Relaxed structures from a DFT study of interstitial H in a stack of orthorhombic Hf0.5Zr0.5O2 between W(001) electrodes

They can include metastable forms and reference structures, such as a clean host or a free molecule. Learned potentials proposed many of the starting structures, and made any amorphous part.

A periodic cell (HHf30O120W78Zr30), relaxed in r2SCAN:
259
Lattice="11.3919 0 0 0.3881 11.6729 0 0.2704 -0.4301 26.0584" pbc="T T T"
W 10.192 6.909 0.03
W 10.856 2.384 0.08
W 3.96 3.277 0.083
W 8.285 4.202 0.058
W 9.462 11.422 0.051
W 8.671 1.98 1.427
W 10.543 4.675 1.426
W 9.799 9.149 1.432
W 2.796 10.015 1.433
W 7.232 10.941 1.428
W 11.258 0.162 1.454
W 4.219 1.079 1.544
W 1.699 2.875 1.461
W 6.132 3.768 1.456
W 3.58 5.521 1.504
W 7.973 6.479 1.452
W 0.99 7.379 1.458
W 5.422 8.291 1.5
W 2.067 0.616 3.101
W 6.471 1.526 3.06
W 10.89 2.418 3.089
W 3.899 3.319 3.125
W 8.323 4.215 3.106
W 1.329 5.098 3.064
W 5.764 6.016 3.073
W 10.185 6.941 3.054
W 3.195 7.786 3.06
W 7.604 8.705 3.087
W 0.63 9.593 3.102
W 5.012 10.483 3.059
W 9.449 11.383 3.081
W 7.234 10.955 4.537
W 11.278 0.171 4.606
W 4.272 1.066 4.609
W 8.684 1.981 4.586
W 1.714 2.864 4.605
W 6.112 3.771 4.599
W 10.524 4.627 4.606
W 3.534 5.553 4.638
W 7.903 6.478 4.643
W 0.991 7.355 4.624
W 5.395 8.246 4.645
W 9.829 9.161 4.641
W 2.828 10.043 4.599
H 9.731 6.288 4.715
W 6.512 1.578 6.21
W 10.889 2.427 6.203
W 1.284 5.052 6.221
W 5.734 5.956 6.2
W 3.171 7.793 6.204
W 7.624 8.784 6.245
W 0.682 9.62 6.248
W 5.017 10.455 6.192
W 9.45 11.383 6.184
W 2.075 0.602 6.282
W 3.903 3.334 6.262
W 8.258 4.227 6.292
W 10.176 6.936 6.388
W 7.218 11.039 7.485
W 4.331 1.085 7.592
W 11.141 0.144 7.692
W 8.906 1.968 7.696
W 1.692 2.861 7.669
W 6.045 3.798 7.739
W 10.368 4.645 7.741
W 1.035 7.327 7.705
W 2.938 9.977 7.71
W 3.453 5.58 7.825
W 7.88 6.796 7.826
W 5.376 7.89 7.828
W 10.116 9.187 7.899
O 9.87 0.995 9.338
O 1.939 6.179 9.277
O 4.425 6.859 9.299
O 7.118 11.078 9.391
O 4.394 0.983 9.601
O 0.877 2.448 9.634
Hf 2.352 0.732 9.742
O 6.055 3.387 9.726
O 10.972 4.801 9.742
O 3.164 10.337 9.675
O 9.659 9.733 9.802
Hf 7.711 9.174 9.935
Hf 6.343 1.313 10.228
Hf 9.101 5.943 10.193
Hf 10.277 2.83 10.315
Hf 1.736 4.294 10.268
Hf 5.493 5.276 10.353
Hf 4.257 8.787 10.385
Hf 11.018 11.127 10.539
Hf 0.929 7.494 10.561
O 3.566 4.649 11.233
O 6.054 9.185 11.26
O 1.126 -0.071 11.382
O 2.609 2.138 11.432
O 7.907 2.215 11.411
O 10.501 6.915 11.383
O 11.792 9.266 11.414
O 7.367 5.86 11.457
O 9.37 4.323 11.556
O 2.654 8.119 11.583
O 7.454 11.44 11.639
O 4.93 6.922 11.674
O 10.407 1.34 11.818
O 8.319 8.366 11.829
O 0.446 3.546 11.908
O 1.398 5.898 11.87
O 5.23 1.369 12.065
O 3.954 10.39 12.086
O 5.738 4.147 12.241
O 9.955 10.682 12.293
Zr 0.961 1.669 12.693
Zr 4.114 2.938 12.663
Zr 7.667 3.942 12.73
Zr 6.588 7.579 12.725
Zr 2.084 9.965 12.715
Zr 8.5 0.672 12.776
Zr 10.996 5.207 12.84
Zr 3.306 6.289 12.77
Zr 10.113 8.705 12.755
Zr 5.775 11.023 12.753
O 5.956 9.249 13.935
O 1.067 -0.061 13.957
O 2.615 2.097 14.003
O 7.942 2.32 14.046
O 3.423 4.603 13.967
O 10.41 6.953 13.953
O 0.557 9.098 14.008
O 7.089 -0.218 14.127
O 9.466 4.465 14.051
O 5.018 6.755 14.117
O 2.557 7.308 14.425
O 11.548 2.632 14.473
O 7.058 4.983 14.531
O 7.752 7.565 14.467
O 4.634 0.232 14.573
O 9.758 0.606 14.585
O 5.24 2.906 14.612
O 0.796 5.246 14.553
O 9.507 9.536 14.618
O 3.191 9.881 14.591
Hf 11.197 10.686 15.25
Hf 2.741 0.215 15.308
Hf 6.309 1.352 15.344
Hf 9.681 2.572 15.315
Hf 1.875 3.639 15.299
Hf 5.158 4.895 15.299
Hf 8.741 6.006 15.314
Hf 0.674 7.285 15.291
Hf 4.274 8.329 15.326
Hf 7.587 9.603 15.3
O 0.93 -0.268 16.537
O 2.475 1.903 16.542
O 3.381 4.411 16.538
O 10.312 6.739 16.465
O 5.807 9.076 16.524
O 7.855 2.086 16.587
O 9.374 4.258 16.568
O 4.91 6.579 16.644
O 11.835 8.922 16.626
O 7.318 11.239 16.593
O 0.715 3.652 17.032
O 8.232 8.623 17.031
O 10.061 10.688 16.982
O 5.186 1.343 17.094
O 10.315 1.66 17.057
O 5.833 3.996 17.099
O 7.641 6.013 17.105
O 1.353 6.323 17.05
O 3.131 8.338 17.059
O 3.74 10.974 17.094
Zr 8.623 0.516 17.825
Zr 11.002 5.186 17.758
Zr 10.081 8.699 17.823
Zr 5.624 11.003 17.849
Zr 0.808 1.585 17.852
Zr 4.11 2.885 17.876
Zr 7.701 3.966 17.877
Zr 3.202 6.338 17.887
Zr 6.529 7.551 17.868
Zr 2.042 9.873 17.898
O 10.42 6.968 18.958
O 7.047 -0.153 19.099
O 1.173 -0.051 19.116
O 2.57 2.194 19.103
O 9.53 4.459 19.126
O 3.543 4.662 19.101
O 5.951 9.339 19.108
O 7.99 2.313 19.183
O 5.081 6.868 19.271
O 0.561 9.163 19.356
O 9.449 9.792 19.433
O 9.802 0.604 19.503
O 0.857 5.258 19.526
O 4.657 0.321 19.615
O 11.515 2.61 19.569
O 7.841 7.671 19.567
O 3.345 9.838 19.615
O 5.284 2.909 19.68
O 7.066 4.969 19.663
O 2.643 7.308 19.656
Hf 0.668 7.214 20.231
Hf 8.839 6.084 20.317
Hf 7.602 9.679 20.252
Hf 2.823 0.06 20.45
Hf 6.439 1.346 20.427
Hf 9.656 2.562 20.415
Hf 1.788 3.642 20.355
Hf 5.144 5.008 20.372
Hf 4.347 8.362 20.619
Hf 11.118 10.753 20.568
O 10.411 6.702 21.43
O 2.531 1.827 21.646
O 3.282 4.435 21.645
O 7.548 11.195 21.599
O 9.457 4.324 21.726
O 6.177 8.928 21.714
O 1.459 11.217 21.681
O 7.937 2.209 21.779
O 10.291 1.038 21.875
O 4.851 6.518 21.889
O 10.396 9.564 21.924
O 0.561 3.427 22.026
O 5.784 3.899 22.024
O 7.675 6.263 22.018
O 1.32 6.433 21.988
O 5.255 1.196 22.112
O 4.097 10.789 22.105
O 3.109 8.282 22.274
Zr 4.153 2.791 22.559
Zr 7.602 4.306 22.725
Zr 0.778 1.345 22.756
Zr 11.178 5.315 22.779
Zr 3.055 6.293 23.041
Zr 6.02 10.969 22.98
Zr 6.409 7.417 23.341
Zr 8.878 1.226 23.508
Zr 2.856 9.871 23.633
Zr 10.191 8.927 23.92
O 6.947 0.652 24.034
O 1.511 5.05 23.997
O 8.044 8.463 23.972
O 0.922 9.213 24.019
O 1.926 0.286 24.1
O 6.589 5.433 24.135
O 10.36 6.633 24.103
O 5.198 9.378 24.116
O 9.768 11.003 24.099
O 10.848 1.891 24.208
O 8.498 3.258 24.209
O 3.807 3.349 24.341
W 6.437 0.805 25.914
W 1.749 5.005 25.911
W 5.165 10.202 25.932
W 2.418 0.088 26.036
W 5.984 5.81 25.96
W 3.631 7.118 25.977
W 7.831 8.257 26.033
W 0.921 9.176 26.039

A periodic cell (HHf30O120W78Zr30), relaxed in r2SCAN:
259
Lattice="11.3919 0 0 0.3881 11.6729 0 0.2704 -0.4301 26.0584" pbc="T T T"
W 10.19 6.906 0.034
W 9.465 11.421 0.05
W 10.856 2.384 0.08
W 3.957 3.281 0.087
W 8.285 4.199 0.058
W 8.67 1.979 1.429
W 10.54 4.672 1.431
W 9.796 9.144 1.435
W 2.797 10.017 1.429
W 7.233 10.939 1.428
W 11.258 0.161 1.452
W 4.22 1.08 1.539
W 1.698 2.874 1.461
W 6.133 3.768 1.458
W 3.582 5.521 1.506
W 7.97 6.476 1.453
W 0.983 7.377 1.464
W 5.426 8.292 1.498
W 2.067 0.616 3.1
W 6.471 1.525 3.06
W 10.89 2.418 3.088
W 3.9 3.319 3.127
W 8.322 4.221 3.108
W 1.336 5.092 3.059
W 5.774 6.02 3.076
W 10.149 6.923 3.069
W 3.206 7.79 3.057
W 7.606 8.703 3.091
W 0.628 9.595 3.102
W 5.014 10.484 3.059
W 9.45 11.382 3.08
W 7.236 10.955 4.537
W 11.279 0.17 4.605
W 4.273 1.067 4.607
W 8.684 1.978 4.586
W 1.713 2.863 4.606
W 6.114 3.773 4.601
W 10.484 4.612 4.609
W 3.537 5.554 4.64
W 7.951 6.472 4.65
W 1.036 7.389 4.619
W 5.402 8.245 4.645
W 9.825 9.155 4.643
W 2.832 10.045 4.598
H 10.84 6.434 4.724
W 6.51 1.576 6.211
W 10.885 2.419 6.201
W 1.285 5.039 6.225
W 5.74 5.961 6.195
W 3.176 7.794 6.21
W 7.62 8.783 6.243
W 5.017 10.456 6.192
W 9.447 11.379 6.182
W 2.074 0.6 6.282
W 3.903 3.335 6.262
W 8.256 4.226 6.281
W 0.676 9.617 6.254
W 10.122 6.905 6.38
W 7.216 11.039 7.484
W 4.327 1.085 7.594
W 11.142 0.145 7.689
W 8.908 1.967 7.697
W 1.689 2.859 7.671
W 6.039 3.808 7.739
W 10.358 4.63 7.747
W 1.016 7.31 7.696
W 2.933 9.978 7.71
W 3.451 5.582 7.828
W 7.871 6.803 7.832
W 5.373 7.887 7.832
W 10.108 9.163 7.9
O 9.867 0.995 9.337
O 1.932 6.173 9.27
O 4.418 6.859 9.3
O 7.114 11.078 9.39
O 4.392 0.982 9.602
O 0.869 2.446 9.638
Hf 2.349 0.733 9.739
O 6.051 3.387 9.727
O 10.969 4.8 9.743
O 3.159 10.336 9.676
O 9.657 9.737 9.797
Hf 7.709 9.178 9.939
Hf 6.343 1.316 10.224
Hf 9.099 5.946 10.194
Hf 10.268 2.83 10.321
Hf 1.732 4.287 10.27
Hf 5.489 5.276 10.353
Hf 4.256 8.789 10.389
Hf 11.017 11.127 10.538
Hf 0.924 7.492 10.552
O 3.565 4.65 11.233
O 6.054 9.188 11.265
O 1.125 -0.07 11.381
O 2.606 2.145 11.43
O 7.913 2.217 11.408
O 10.501 6.915 11.386
O 11.79 9.265 11.409
O 7.365 5.863 11.457
O 9.367 4.33 11.558
O 2.65 8.118 11.578
O 7.454 11.441 11.637
O 4.928 6.925 11.674
O 10.406 1.336 11.819
O 8.319 8.366 11.83
O 0.439 3.545 11.911
O 1.396 5.896 11.865
O 5.23 1.369 12.064
O 3.952 10.386 12.087
O 5.737 4.148 12.242
O 9.953 10.681 12.293
Zr 0.96 1.669 12.693
Zr 4.114 2.939 12.662
Zr 7.666 3.943 12.732
Zr 6.588 7.579 12.726
Zr 2.082 9.964 12.713
Zr 8.5 0.673 12.775
Zr 10.995 5.21 12.84
Zr 3.303 6.29 12.768
Zr 10.113 8.705 12.756
Zr 5.775 11.023 12.752
O 5.954 9.25 13.937
O 1.065 -0.062 13.956
O 2.614 2.096 14.001
O 7.94 2.32 14.044
O 3.421 4.603 13.966
O 10.408 6.954 13.956
O 0.555 9.098 14.006
O 7.087 -0.218 14.125
O 9.467 4.464 14.052
O 5.016 6.755 14.117
O 2.555 7.31 14.423
O 11.548 2.63 14.474
O 7.057 4.984 14.532
O 7.751 7.565 14.468
O 4.634 0.233 14.572
O 9.756 0.606 14.585
O 5.239 2.907 14.611
O 0.796 5.247 14.552
O 9.506 9.537 14.618
O 3.19 9.881 14.591
Hf 11.196 10.687 15.249
Hf 2.74 0.215 15.306
Hf 6.308 1.353 15.343
Hf 9.68 2.572 15.315
Hf 1.874 3.639 15.299
Hf 5.157 4.896 15.299
Hf 8.741 6.007 15.314
Hf 0.674 7.285 15.292
Hf 4.273 8.33 15.326
Hf 7.586 9.603 15.3
O 0.928 -0.267 16.537
O 2.475 1.904 16.54
O 3.38 4.412 16.536
O 10.312 6.74 16.467
O 5.807 9.077 16.525
O 7.855 2.087 16.586
O 9.373 4.259 16.569
O 4.909 6.58 16.645
O 11.834 8.924 16.625
O 7.317 11.24 16.592
O 0.714 3.653 17.031
O 1.353 6.323 17.05
O 8.231 8.625 17.032
O 10.061 10.689 16.982
O 5.186 1.344 17.093
O 10.315 1.661 17.057
O 5.832 3.997 17.098
O 7.641 6.014 17.104
O 3.129 8.339 17.058
O 3.739 10.975 17.092
Zr 8.623 0.518 17.825
Zr 11.002 5.187 17.759
Zr 10.081 8.7 17.823
Zr 5.624 11.004 17.849
Zr 0.808 1.587 17.851
Zr 4.11 2.886 17.875
Zr 7.7 3.967 17.876
Zr 3.202 6.34 17.888
Zr 6.528 7.552 17.868
Zr 2.041 9.875 17.897
O 10.42 6.97 18.959
O 7.046 -0.152 19.099
O 1.175 -0.049 19.116
O 2.568 2.199 19.1
O 9.53 4.461 19.127
O 3.545 4.664 19.099
O 5.951 9.34 19.108
O 7.99 2.315 19.182
O 5.081 6.871 19.272
O 0.561 9.164 19.355
O 9.45 9.793 19.433
O 9.802 0.605 19.503
O 0.858 5.26 19.527
O 4.656 0.323 19.613
O 11.515 2.612 19.568
O 7.842 7.672 19.567
O 3.345 9.838 19.613
O 5.283 2.91 19.681
O 7.066 4.971 19.66
O 2.643 7.309 19.657
Hf 0.668 7.217 20.233
Hf 8.838 6.085 20.318
Hf 7.603 9.68 20.251
Hf 6.439 1.347 20.427
Hf 9.656 2.563 20.415
Hf 1.788 3.643 20.355
Hf 5.145 5.011 20.372
Hf 2.824 0.058 20.45
Hf 4.347 8.365 20.62
Hf 11.119 10.754 20.569
O 10.411 6.701 21.431
O 2.531 1.827 21.643
O 3.282 4.438 21.645
O 7.551 11.195 21.6
O 9.458 4.324 21.728
O 6.179 8.93 21.715
O 1.461 11.218 21.681
O 7.937 2.208 21.778
O 10.293 1.038 21.875
O 4.853 6.52 21.89
O 10.401 9.563 21.924
O 0.562 3.427 22.027
O 5.787 3.9 22.023
O 7.675 6.262 22.018
O 1.32 6.435 21.989
O 5.254 1.193 22.111
O 4.099 10.784 22.102
O 3.108 8.283 22.274
Zr 4.155 2.79 22.552
Zr 7.603 4.306 22.727
Zr 0.78 1.346 22.755
Zr 11.178 5.315 22.78
Zr 3.056 6.296 23.041
Zr 6.023 10.966 22.98
Zr 6.411 7.417 23.343
Zr 8.879 1.225 23.506
Zr 2.857 9.869 23.636
Zr 10.195 8.926 23.922
O 6.946 0.654 24.033
O 1.514 5.049 23.997
O 8.047 8.463 23.972
O 0.926 9.212 24.021
O 1.93 0.284 24.1
O 6.588 5.433 24.135
O 10.364 6.633 24.105
O 5.201 9.374 24.116
O 9.768 11.002 24.098
O 10.849 1.891 24.208
O 8.498 3.255 24.21
O 3.812 3.329 24.339
W 6.447 0.801 25.916
W 1.752 5.015 25.909
W 5.171 10.197 25.933
W 2.418 0.093 26.036
W 5.982 5.811 25.962
W 3.626 7.117 25.977
W 7.834 8.257 26.031
W 0.919 9.174 26.042

A periodic cell (HHf30O120W78Zr30), relaxed in r2SCAN:
259
Lattice="11.3919 0 0 0.3881 11.6729 0 0.2704 -0.4301 26.0584" pbc="T T T"
W 10.194 6.912 0.032
W 10.858 2.382 0.08
W 3.948 3.279 0.09
W 8.282 4.201 0.057
W 9.467 11.421 0.05
W 8.67 1.984 1.427
W 10.542 4.673 1.428
W 9.798 9.143 1.434
W 2.796 10.016 1.434
W 7.232 10.939 1.427
W 11.259 0.165 1.454
W 4.222 1.082 1.54
W 1.697 2.876 1.464
W 6.131 3.769 1.457
W 3.58 5.521 1.507
W 7.974 6.477 1.454
W 0.988 7.376 1.462
W 5.422 8.29 1.501
W 2.066 0.618 3.1
W 6.471 1.528 3.06
W 10.889 2.432 3.093
W 3.898 3.32 3.128
W 8.327 4.223 3.11
W 1.328 5.1 3.067
W 5.762 6.016 3.074
W 10.185 6.903 3.063
W 3.194 7.788 3.064
W 7.597 8.709 3.084
W 0.631 9.594 3.1
W 5.012 10.483 3.06
W 9.449 11.396 3.077
W 7.233 10.96 4.535
W 11.279 0.18 4.603
W 4.271 1.069 4.608
W 8.685 1.989 4.588
W 1.712 2.869 4.607
W 6.112 3.773 4.599
W 10.504 4.668 4.614
W 3.533 5.555 4.641
W 7.91 6.439 4.648
W 0.989 7.353 4.626
W 5.397 8.245 4.649
W 9.843 9.214 4.635
W 2.83 10.046 4.6
H 9.496 7.398 4.713
W 6.51 1.58 6.208
W 10.887 2.43 6.2
W 1.287 5.044 6.218
W 5.735 5.95 6.203
W 3.169 7.792 6.207
W 0.683 9.62 6.247
W 5.019 10.456 6.192
W 9.45 11.395 6.187
W 2.074 0.603 6.281
W 3.903 3.334 6.266
W 8.267 4.223 6.288
W 7.623 8.797 6.255
W 10.171 6.865 6.373
W 7.22 11.045 7.487
W 4.33 1.08 7.593
W 11.145 0.148 7.69
W 8.907 1.965 7.698
W 1.692 2.857 7.671
W 6.045 3.795 7.74
W 10.376 4.637 7.749
W 1.011 7.321 7.703
W 2.935 9.981 7.71
W 3.448 5.587 7.825
W 7.878 6.799 7.824
W 5.376 7.887 7.828
W 10.121 9.161 7.894
O 9.869 0.992 9.339
O 1.935 6.17 9.274
O 4.419 6.861 9.3
O 7.132 11.079 9.393
O 4.395 0.978 9.603
O 0.87 2.44 9.637
Hf 2.35 0.73 9.74
O 6.051 3.387 9.727
O 3.162 10.334 9.677
O 10.975 4.795 9.751
O 9.664 9.726 9.79
Hf 7.714 9.171 9.93
Hf 6.344 1.313 10.226
Hf 9.101 5.946 10.194
Hf 10.27 2.825 10.323
Hf 1.733 4.284 10.271
Hf 5.494 5.278 10.353
Hf 4.259 8.788 10.387
Hf 11.019 11.121 10.534
Hf 0.929 7.488 10.558
O 3.568 4.65 11.231
O 6.059 9.187 11.259
O 1.126 -0.074 11.382
O 2.606 2.144 11.429
O 7.915 2.215 11.407
O 10.505 6.911 11.388
O 11.792 9.262 11.412
O 7.366 5.861 11.455
O 9.367 4.327 11.557
O 2.654 8.116 11.58
O 7.45 11.444 11.641
O 4.932 6.924 11.673
O 10.408 1.333 11.821
O 8.323 8.358 11.821
O 0.44 3.541 11.913
O 1.4 5.893 11.87
O 5.229 1.371 12.065
O 3.955 10.386 12.086
O 5.739 4.149 12.242
O 9.949 10.677 12.286
Zr 0.962 1.667 12.694
Zr 4.115 2.939 12.661
Zr 7.667 3.942 12.732
Zr 6.59 7.58 12.723
Zr 2.084 9.962 12.714
Zr 8.501 0.671 12.775
Zr 10.996 5.208 12.839
Zr 3.308 6.289 12.768
Zr 10.114 8.703 12.755
Zr 5.774 11.024 12.754
O 5.957 9.249 13.934
O 1.067 -0.064 13.957
O 2.616 2.094 14.001
O 7.942 2.318 14.044
O 3.423 4.602 13.966
O 10.409 6.951 13.956
O 0.557 9.096 14.007
O 7.089 -0.219 14.127
O 9.468 4.462 14.052
O 5.019 6.754 14.117
O 2.558 7.307 14.424
O 11.55 2.628 14.476
O 7.059 4.982 14.533
O 7.755 7.565 14.464
O 4.635 0.231 14.574
O 9.758 0.604 14.583
O 5.241 2.906 14.612
O 0.796 5.245 14.554
O 9.508 9.536 14.616
O 3.192 9.88 14.591
Hf 11.198 10.685 15.25
Hf 2.741 0.214 15.307
Hf 6.309 1.352 15.343
Hf 9.681 2.57 15.314
Hf 1.875 3.637 15.299
Hf 5.159 4.894 15.299
Hf 8.744 6.006 15.313
Hf 0.675 7.283 15.291
Hf 4.274 8.328 15.325
Hf 7.588 9.603 15.3
O 0.93 -0.268 16.537
O 2.477 1.903 16.541
O 3.382 4.41 16.537
O 10.313 6.739 16.467
O 5.808 9.076 16.523
O 7.856 2.086 16.586
O 9.376 4.257 16.568
O 4.91 6.579 16.645
O 11.836 8.922 16.625
O 7.319 11.238 16.593
O 0.717 3.652 17.032
O 8.233 8.623 17.03
O 10.062 10.687 16.981
O 5.188 1.343 17.095
O 10.315 1.659 17.057
O 5.833 3.995 17.1
O 7.643 6.013 17.104
O 1.354 6.322 17.05
O 3.131 8.338 17.058
O 3.74 10.973 17.093
Zr 8.624 0.516 17.825
Zr 11.004 5.186 17.759
Zr 10.082 8.698 17.822
Zr 5.625 11.002 17.848
Zr 0.809 1.585 17.851
Zr 4.111 2.885 17.875
Zr 7.702 3.966 17.875
Zr 3.203 6.339 17.887
Zr 6.53 7.551 17.867
Zr 2.042 9.873 17.897
O 10.42 6.968 18.959
O 7.047 -0.154 19.099
O 1.174 -0.05 19.116
O 2.569 2.196 19.099
O 9.53 4.459 19.126
O 3.545 4.662 19.1
O 5.951 9.339 19.108
O 7.989 2.313 19.182
O 5.082 6.869 19.271
O 0.562 9.163 19.355
O 9.451 9.791 19.433
O 9.801 0.603 19.504
O 0.858 5.259 19.528
O 4.657 0.321 19.613
O 11.516 2.61 19.568
O 7.842 7.671 19.567
O 3.345 9.837 19.613
O 5.281 2.909 19.685
O 7.066 4.969 19.66
O 2.644 7.307 19.657
Hf 0.669 7.216 20.232
Hf 8.838 6.084 20.317
Hf 7.603 9.679 20.251
Hf 2.824 0.058 20.448
Hf 6.44 1.345 20.427
Hf 9.656 2.562 20.413
Hf 1.788 3.641 20.353
Hf 5.146 5.01 20.372
Hf 4.349 8.364 20.618
Hf 11.119 10.752 20.57
O 10.41 6.699 21.429
O 2.531 1.827 21.641
O 3.28 4.439 21.646
O 7.551 11.194 21.6
O 9.458 4.323 21.727
O 6.179 8.93 21.715
O 1.462 11.214 21.684
O 7.937 2.208 21.778
O 10.293 1.036 21.875
O 4.852 6.52 21.89
O 10.4 9.562 21.924
O 0.562 3.427 22.026
O 5.786 3.902 22.025
O 7.674 6.263 22.017
O 1.318 6.439 21.991
O 5.255 1.192 22.111
O 4.1 10.786 22.101
O 3.108 8.283 22.272
Zr 4.155 2.789 22.549
Zr 7.603 4.306 22.726
Zr 0.78 1.347 22.754
Zr 11.177 5.315 22.779
Zr 3.055 6.297 23.038
Zr 6.023 10.964 22.98
Zr 6.41 7.417 23.343
Zr 8.879 1.224 23.506
Zr 2.854 9.874 23.628
Zr 10.193 8.926 23.926
O 6.947 0.652 24.034
O 1.513 5.047 23.997
O 8.045 8.464 23.973
O 0.924 9.215 24.022
O 1.929 0.288 24.1
O 6.592 5.434 24.137
O 10.361 6.631 24.103
O 5.196 9.374 24.115
O 9.768 11.004 24.099
O 10.849 1.891 24.208
O 8.497 3.256 24.209
O 3.807 3.317 24.338
W 6.45 0.797 25.918
W 1.752 5.007 25.908
W 5.162 10.198 25.932
W 2.422 0.09 26.034
W 5.984 5.81 25.962
W 3.627 7.115 25.977
W 7.835 8.256 26.032
W 0.918 9.176 26.041
